Relaxed structures: Cmcm Zr3AlN(001) on P-6m2 MoC(11-20)

3 cells of Zr3AlN(001) on 4 of MoC(11-20), with [3-10] along [1-102]; the film is strained by −0.1% and −2.1% in the plane and +0.8% along its normal. The learned potential PET-MAD placed the film on the substrate, for up to three pairs of terminations. DFT then relaxed up to 6 Å on each side of the interface, with the rest of the substrate held and the rest of the film rigid, and the same atoms of each slab alone.

The interface (9 Al, 32 C, 32 Mo, 9 N and 27 Zr atoms), relaxed in r2SCAN+rVV10:
109
Lattice="5.6394 5.0381 0 -5.6394 5.0381 0 0 0 38.4" pbc="T T F"
Mo -0.001 2.451 7.361
Mo -2.82 7.489 7.361
Mo -0.001 7.489 7.361
Mo 2.819 7.489 7.361
C -4.23 6.047 7.466
C -1.411 6.047 7.466
C 1.409 6.047 7.466
C 4.229 6.047 7.466
Mo 0 0.021 8.703
C -1.412 3.391 8.706
C 1.407 3.391 8.706
Mo -2.82 5.059 8.703
Mo 0 5.059 8.703
Mo 2.82 5.059 8.703
C -1.412 8.429 8.706
C 1.407 8.429 8.706
Mo -2.82 2.522 10.168
Mo 0 2.522 10.168
Mo 2.819 2.522 10.168
C -4.232 5.874 10.173
C -1.412 5.874 10.173
C 1.407 5.874 10.173
C 4.227 5.874 10.173
Mo 0 7.56 10.168
Mo 0.001 0.002 11.608
C -1.412 3.362 11.616
C 1.408 3.362 11.616
Mo -2.819 5.04 11.608
Mo 0.001 5.04 11.608
Mo 2.821 5.04 11.608
C -1.412 8.4 11.616
C 1.408 8.4 11.616
Mo -2.816 2.52 13.076
Mo -0.002 2.52 13.083
Mo 2.815 2.518 13.066
C -4.235 5.884 13.063
C -1.412 5.877 13.055
C 1.413 5.878 13.058
C 4.229 5.887 13.062
Mo 0.001 7.556 13.06
Mo 0.001 0.01 14.515
C 1.404 3.352 14.536
Mo -2.82 5.03 14.501
Mo -0.005 5.031 14.504
Mo 2.824 5.036 14.497
C -1.41 8.392 14.492
C 1.408 8.391 14.512
C -1.405 3.356 14.56
C -1.417 5.878 15.949
C 1.406 5.895 15.935
Mo -0.004 7.566 15.944
Mo -2.815 2.52 16.022
C -4.268 5.872 15.995
C 4.268 5.897 16.002
Mo -2.83 7.546 15.981
Mo 0.005 2.536 16.082
C -1.45 8.509 17.16
Mo -2.864 5.016 17.34
Mo 2.788 4.991 17.307
C 1.431 8.445 17.301
C 1.426 3.503 17.391
Mo 0.028 5.095 17.364
Mo 0.014 9.97 17.426
C -1.402 3.463 17.483
Zr -1.407 1.608 18.971
Zr -1.48 7.766 19.169
Zr 1.395 7.882 19.427
Zr -1.417 4.482 19.628
N 0.001 6.124 19.595
N -0.077 9.649 19.638
Zr 1.518 4.511 19.93
Zr -4.192 6.211 19.874
N 0.081 2.833 19.97
Al 2.801 6.349 21.782
Zr -0.486 9.587 21.816
Al 2.88 2.835 21.88
Al -2.889 4.496 21.943
Zr -0.379 6.273 21.903
Zr -0.425 2.843 22.018
Zr 1.5 4.557 23.746
Zr -4.165 6.217 23.791
Zr 1.456 7.915 23.856
N 0.028 2.873 24.191
N 0.028 6.232 24.191
N 0.028 9.591 24.191
Zr -1.417 4.555 24.569
Zr 4.222 6.234 24.569
Zr -1.417 7.914 24.569
Al -2.804 2.875 26.434
Zr 0.539 2.877 26.45
Zr -5.1 4.556 26.45
Al 2.836 4.554 26.434
Al -2.804 6.234 26.434
Zr 0.539 6.236 26.45
Zr -1.429 4.554 28.323
Zr 4.211 6.234 28.323
Zr -1.429 7.913 28.323
N 0.012 2.876 28.674
N 0.012 6.235 28.674
N 0.012 9.594 28.674
Zr 1.482 4.556 29.078
Zr -4.157 6.235 29.078
Zr 1.482 7.914 29.078
Zr -0.463 2.876 30.823
Zr -0.463 6.235 30.823
Zr -0.463 9.594 30.823
Al 2.804 2.877 31.06
Al -2.835 4.556 31.06
Al 2.804 6.235 31.06

The strained slab of Cmcm Zr3AlN(001) alone (9 Al, 9 N and 27 Zr atoms), relaxed in r2SCAN+rVV10:
45
Lattice="5.6394 5.0381 0 -5.6394 5.0381 0 0 0 25.6" pbc="T T F"
Zr -1.499 4.473 6.928
Zr 4.14 6.152 6.928
Zr -1.499 7.832 6.928
N -0.115 2.793 7.185
N -0.115 6.152 7.185
N -0.115 9.511 7.185
Zr 1.372 4.472 7.685
Zr -4.268 6.152 7.685
Zr 1.372 7.831 7.686
Zr -0.518 2.793 9.518
Al 2.814 2.793 9.484
Al -2.826 4.473 9.484
Zr -0.518 6.152 9.518
Al 2.814 6.152 9.484
Zr -0.518 9.511 9.518
Zr 1.441 4.472 11.384
Zr -4.198 6.152 11.384
Zr 1.441 7.831 11.384
N 0.001 2.792 11.774
N 0.001 6.151 11.774
N 0.001 9.51 11.774
Zr -1.444 4.474 12.153
Zr 4.196 6.154 12.153
Zr -1.444 7.833 12.153
Al -2.83 2.794 14.018
Zr 0.513 2.796 14.033
Al 2.81 4.473 14.018
Al -2.83 6.153 14.018
Zr 0.513 6.155 14.033
Zr 0.513 9.513 14.033
Zr -1.455 4.473 15.907
Zr 4.184 6.153 15.907
Zr -1.455 7.832 15.907
N -0.014 2.796 16.258
N -0.014 6.154 16.258
N -0.014 9.513 16.258
Zr 1.456 4.475 16.662
Zr -4.184 6.154 16.662
Zr 1.456 7.833 16.662
Zr -0.49 2.796 18.406
Zr -0.49 6.154 18.406
Zr -0.49 9.513 18.406
Al 2.778 2.796 18.643
Al -2.861 4.475 18.643
Al 2.778 6.154 18.643

The interface (9 Al, 32 C, 32 Mo, 9 N and 27 Zr atoms), relaxed in r2SCAN+rVV10:
109
Lattice="5.6394 5.0381 0 -5.6394 5.0381 0 0 0 38.4" pbc="T T F"
Mo -0.001 2.451 7.424
Mo -2.82 7.489 7.424
Mo -0.001 7.489 7.424
Mo 2.819 7.489 7.424
C -4.23 6.047 7.53
C -1.411 6.047 7.53
C 1.409 6.047 7.53
C 4.229 6.047 7.53
Mo 0 0.021 8.766
C -1.412 3.391 8.77
C 1.407 3.391 8.77
Mo -2.82 5.059 8.766
Mo 0 5.059 8.766
Mo 2.82 5.059 8.766
C -1.412 8.429 8.77
C 1.407 8.429 8.77
Mo -2.82 2.522 10.232
Mo 0 2.522 10.232
Mo 2.819 2.522 10.232
C -4.232 5.874 10.237
C -1.412 5.874 10.237
C 1.407 5.874 10.237
C 4.227 5.874 10.237
Mo 0 7.56 10.232
Mo 0.001 0.002 11.672
C -1.412 3.362 11.68
C 1.408 3.362 11.68
Mo -2.819 5.04 11.672
Mo 0.001 5.04 11.672
Mo 2.821 5.04 11.672
C -1.412 8.4 11.68
C 1.408 8.4 11.68
Mo 0 2.515 13.126
C -4.227 5.88 13.118
C -1.408 5.883 13.121
C 1.408 5.888 13.119
C 4.224 5.876 13.121
Mo -2.818 7.556 13.136
Mo 2.815 7.557 13.135
Mo 0 7.56 13.151
C -1.411 3.35 14.571
C 1.408 3.349 14.568
Mo -2.819 5.035 14.561
Mo 0.002 5.047 14.571
Mo 2.819 5.042 14.564
C -1.405 8.383 14.625
C 1.408 8.393 14.613
Mo -0.001 10.064 14.573
Mo -0.008 2.506 16.011
C -4.228 5.875 16.006
C -1.367 5.887 16.034
C 1.37 5.911 16.025
C 4.222 5.875 16.017
Mo -2.813 2.518 16.063
Mo -2.807 7.545 16.067
Mo -0.002 7.568 16.154
C -1.408 3.486 17.27
C 1.408 3.47 17.251
Mo 2.797 4.992 17.336
Mo 0.008 4.949 17.448
Mo -2.808 5.028 17.359
Mo 5.622 5.035 17.438
C -1.428 8.431 17.615
C 1.465 8.454 17.583
Al 1.272 2.23 18.801
Al 1.402 6.676 18.919
Zr -1.491 6.639 19.179
Zr -1.654 2.678 19.258
Al -4.05 4.378 19.505
Zr 3.968 4.505 19.707
Zr 0.383 4.516 20.994
Zr 0.344 1.181 21.304
Zr 0.348 7.859 21.429
N -1.068 2.901 21.578
N -1.08 6.171 21.563
N 4.554 4.533 21.814
Zr -2.491 4.547 21.94
Zr 3.081 2.819 22.033
Zr 3.115 6.258 22.072
Zr -0.586 2.859 23.887
Al 1.693 4.536 23.887
Al -3.909 6.183 23.906
Zr -0.61 6.202 23.898
Al 1.739 7.91 23.934
Zr 5.036 4.536 23.951
Zr 3.104 2.852 25.799
Zr -2.535 4.531 25.799
Zr 3.104 6.21 25.799
N -1.091 2.85 26.174
N 4.548 4.529 26.174
N -1.091 6.209 26.174
Zr 0.352 1.167 26.555
Zr 0.352 4.526 26.555
Zr 0.352 7.885 26.555
Zr -1.619 2.85 28.411
Zr 4.021 4.529 28.411
Zr -1.619 6.208 28.411
Al 1.706 2.849 28.461
Al -3.933 4.528 28.461
Al 1.706 6.208 28.461
Zr 0.282 1.171 30.301
Zr 0.282 4.529 30.301
Zr 0.282 7.888 30.301
N -1.199 2.849 30.748
N 4.44 4.529 30.748
N -1.199 6.208 30.748
Zr 3.079 2.851 30.988
Zr -2.561 4.531 30.988
Zr 3.079 6.21 30.988

The strained slab of Cmcm Zr3AlN(001) alone (9 Al, 9 N and 27 Zr atoms), relaxed in r2SCAN+rVV10:
45
Lattice="5.6394 5.0381 0 -5.6394 5.0381 0 0 0 25.6" pbc="T T F"
Al 1.663 2.681 6.926
Al -3.977 4.359 6.926
Al 1.663 6.04 6.926
Zr -1.604 2.681 7.186
Zr 4.035 4.36 7.186
Zr -1.604 6.039 7.186
Zr 0.337 1.001 8.906
Zr 0.336 4.36 8.906
Zr 0.336 7.719 8.906
N -1.153 2.681 9.333
N 4.486 4.36 9.333
N -1.153 6.039 9.333
Zr -2.592 4.36 9.7
Zr 3.048 6.04 9.701
Zr -2.592 7.719 9.701
Zr -0.658 2.68 11.565
Al 1.647 4.36 11.575
Al -3.992 6.04 11.575
Zr -0.658 6.039 11.565
Al 1.647 7.719 11.575
Zr -0.658 9.398 11.565
Zr -2.594 4.362 13.45
Zr 3.045 6.041 13.45
Zr -2.594 7.72 13.45
N -1.15 2.68 13.825
N 4.489 4.36 13.825
N -1.15 6.039 13.825
Zr 0.293 0.998 14.206
Zr 0.293 4.356 14.206
Zr 0.293 7.715 14.206
Zr -1.678 2.68 16.062
Al 1.647 2.679 16.112
Al -3.993 4.359 16.112
Zr 3.962 4.359 16.062
Zr -1.678 6.039 16.062
Al 1.647 6.038 16.112
Zr 0.222 1.001 17.952
Zr 0.222 4.36 17.952
Zr 0.222 7.718 17.952
N -1.259 2.68 18.399
N 4.381 4.359 18.399
N -1.259 6.039 18.399
Zr -2.62 4.361 18.64
Zr 3.019 6.041 18.64
Zr -2.62 7.72 18.64
